Relaxed structures: P-4m2 InGaP2(112) [zincblende (110)] on P-43m Cu3TaS4(110)

1 cell of InGaP2(112) on 1 of Cu3TaS4(110), with [1-10] along [001]; the film is strained by −3.3% and −4.0% in the plane and +2.6% along its normal. The learned potential PET-MAD placed the film on the substrate, for up to three pairs of terminations. DFT then relaxed up to 6 Å on each side of the interface, with the rest of the substrate held and the rest of the film rigid, and the same atoms of each slab alone.

The interface (15 Cu, 11 Ga, 11 In, 22 P, 20 S and 5 Ta atoms), relaxed in r2SCAN+rVV10:
84
Lattice="5.4481 0 0 0 7.7047 0 0 0 56" pbc="T T F"
S 4.171 4.212 6.937
Cu 2.97 6 7.388
S 1.366 2.035 8.796
Ta 2.741 3.852 8.752
Cu 0.016 3.923 8.85
S 1.402 5.798 8.937
Cu 2.653 1.918 10.712
S 4.036 3.804 10.668
Cu 2.778 5.724 10.789
S 4.054 7.703 10.787
Cu 0 0 12.667
Ta 2.724 0 12.667
S 1.391 1.885 12.667
S 1.391 5.819 12.667
S 4.057 0 14.552
Cu 2.724 1.926 14.593
S 4.057 3.852 14.633
Cu 2.724 5.779 14.593
S 1.391 1.967 16.519
Cu 0 3.852 16.519
Ta 2.724 3.852 16.519
S 1.391 5.738 16.519
Cu 2.724 1.926 18.445
S 4.057 3.852 18.404
Cu 2.724 5.779 18.445
S 4.057 0 18.486
Cu 0 0 20.371
Ta 2.724 0 20.371
S 1.391 1.885 20.371
S 1.391 5.819 20.371
S 4.057 0.008 22.253
Cu 2.707 1.948 22.284
S 4.061 3.853 22.335
Cu 2.75 5.763 22.297
S 1.399 2.022 24.178
Cu 0.045 3.902 24.155
S 1.44 5.75 24.22
Ta 2.767 3.838 24.252
S 4.146 4.084 26.096
Cu 2.498 5.633 26.243
P 1.476 1.879 27.799
P 1.523 5.979 28.167
In 0.136 3.899 28.301
Ga 0.276 0.143 28.608
In 2.569 2.041 30.092
P 4.053 0.036 30.183
Ga 2.708 5.84 30.208
P 4.102 3.994 30.314
P 1.365 5.811 32.168
In 5.384 0.132 32.309
P 1.401 2.123 32.346
Ga 5.413 3.948 32.291
P 4.087 3.906 34.243
Ga 2.68 2.061 34.337
In 2.642 5.911 34.339
P 4.086 0.213 34.433
P 1.363 2.005 36.301
Ga 5.404 0.16 36.395
In 5.366 4.01 36.397
P 1.362 6.017 36.492
P 4.087 0.104 38.359
In 2.642 2.109 38.456
Ga 2.68 5.963 38.454
P 4.086 4.116 38.55
P 1.363 5.908 40.418
In 5.366 0.208 40.514
Ga 5.404 4.062 40.512
P 1.362 2.215 40.608
P 4.087 4.007 42.476
Ga 2.68 2.161 42.571
In 2.642 6.012 42.573
P 4.086 0.314 42.667
Ga 5.437 0.27 44.593
P 1.413 2.109 44.567
In 5.375 4.09 44.602
P 1.37 6.104 44.737
P 4.08 0.202 46.537
Ga 2.687 6.057 46.727
In 2.631 2.205 46.817
P 4.102 4.208 46.762
Ga 0.373 4.18 48.318
In 0.289 0.241 48.37
P 1.674 5.976 48.886
P 1.432 2.304 49.088

The strained slab of P-4m2 InGaP2(112) [zincblende (110)] alone (11 Ga, 11 In and 22 P atoms), relaxed in r2SCAN+rVV10:
44
Lattice="5.4481 0 0 0 7.7047 0 0 0 34.56" pbc="T T F"
P 1.427 1.913 6.629
P 1.68 5.975 6.837
In 0.297 3.991 7.337
Ga 0.364 0.052 7.431
In 2.621 2.03 8.894
P 4.087 0.02 8.978
Ga 2.672 5.869 8.996
P 4.084 4.026 9.18
P 1.368 5.824 10.993
In 5.381 0.14 11.13
Ga 5.428 3.955 11.131
P 1.418 2.123 11.152
P 4.089 3.909 13.066
Ga 2.682 2.063 13.16
In 2.644 5.914 13.162
P 4.088 0.216 13.257
P 1.365 2.008 15.124
Ga 5.406 0.163 15.219
In 5.368 4.013 15.221
P 1.364 6.02 15.315
P 4.089 0.107 17.183
In 2.644 2.112 17.279
Ga 2.682 5.966 17.277
P 4.088 4.119 17.373
P 1.365 5.911 19.241
In 5.368 0.211 19.338
Ga 5.406 4.065 19.335
P 1.364 2.218 19.432
P 4.089 4.01 21.3
Ga 2.682 2.164 21.394
In 2.644 6.015 21.396
P 4.088 0.317 21.49
Ga 5.439 0.273 23.417
P 1.415 2.112 23.39
In 5.377 4.093 23.426
P 1.372 6.106 23.56
P 4.082 0.205 25.36
In 2.633 2.208 25.64
P 4.104 4.211 25.585
Ga 2.689 6.059 25.551
Ga 0.375 4.183 27.141
In 0.291 0.244 27.194
P 1.676 5.978 27.71
P 1.434 2.307 27.912
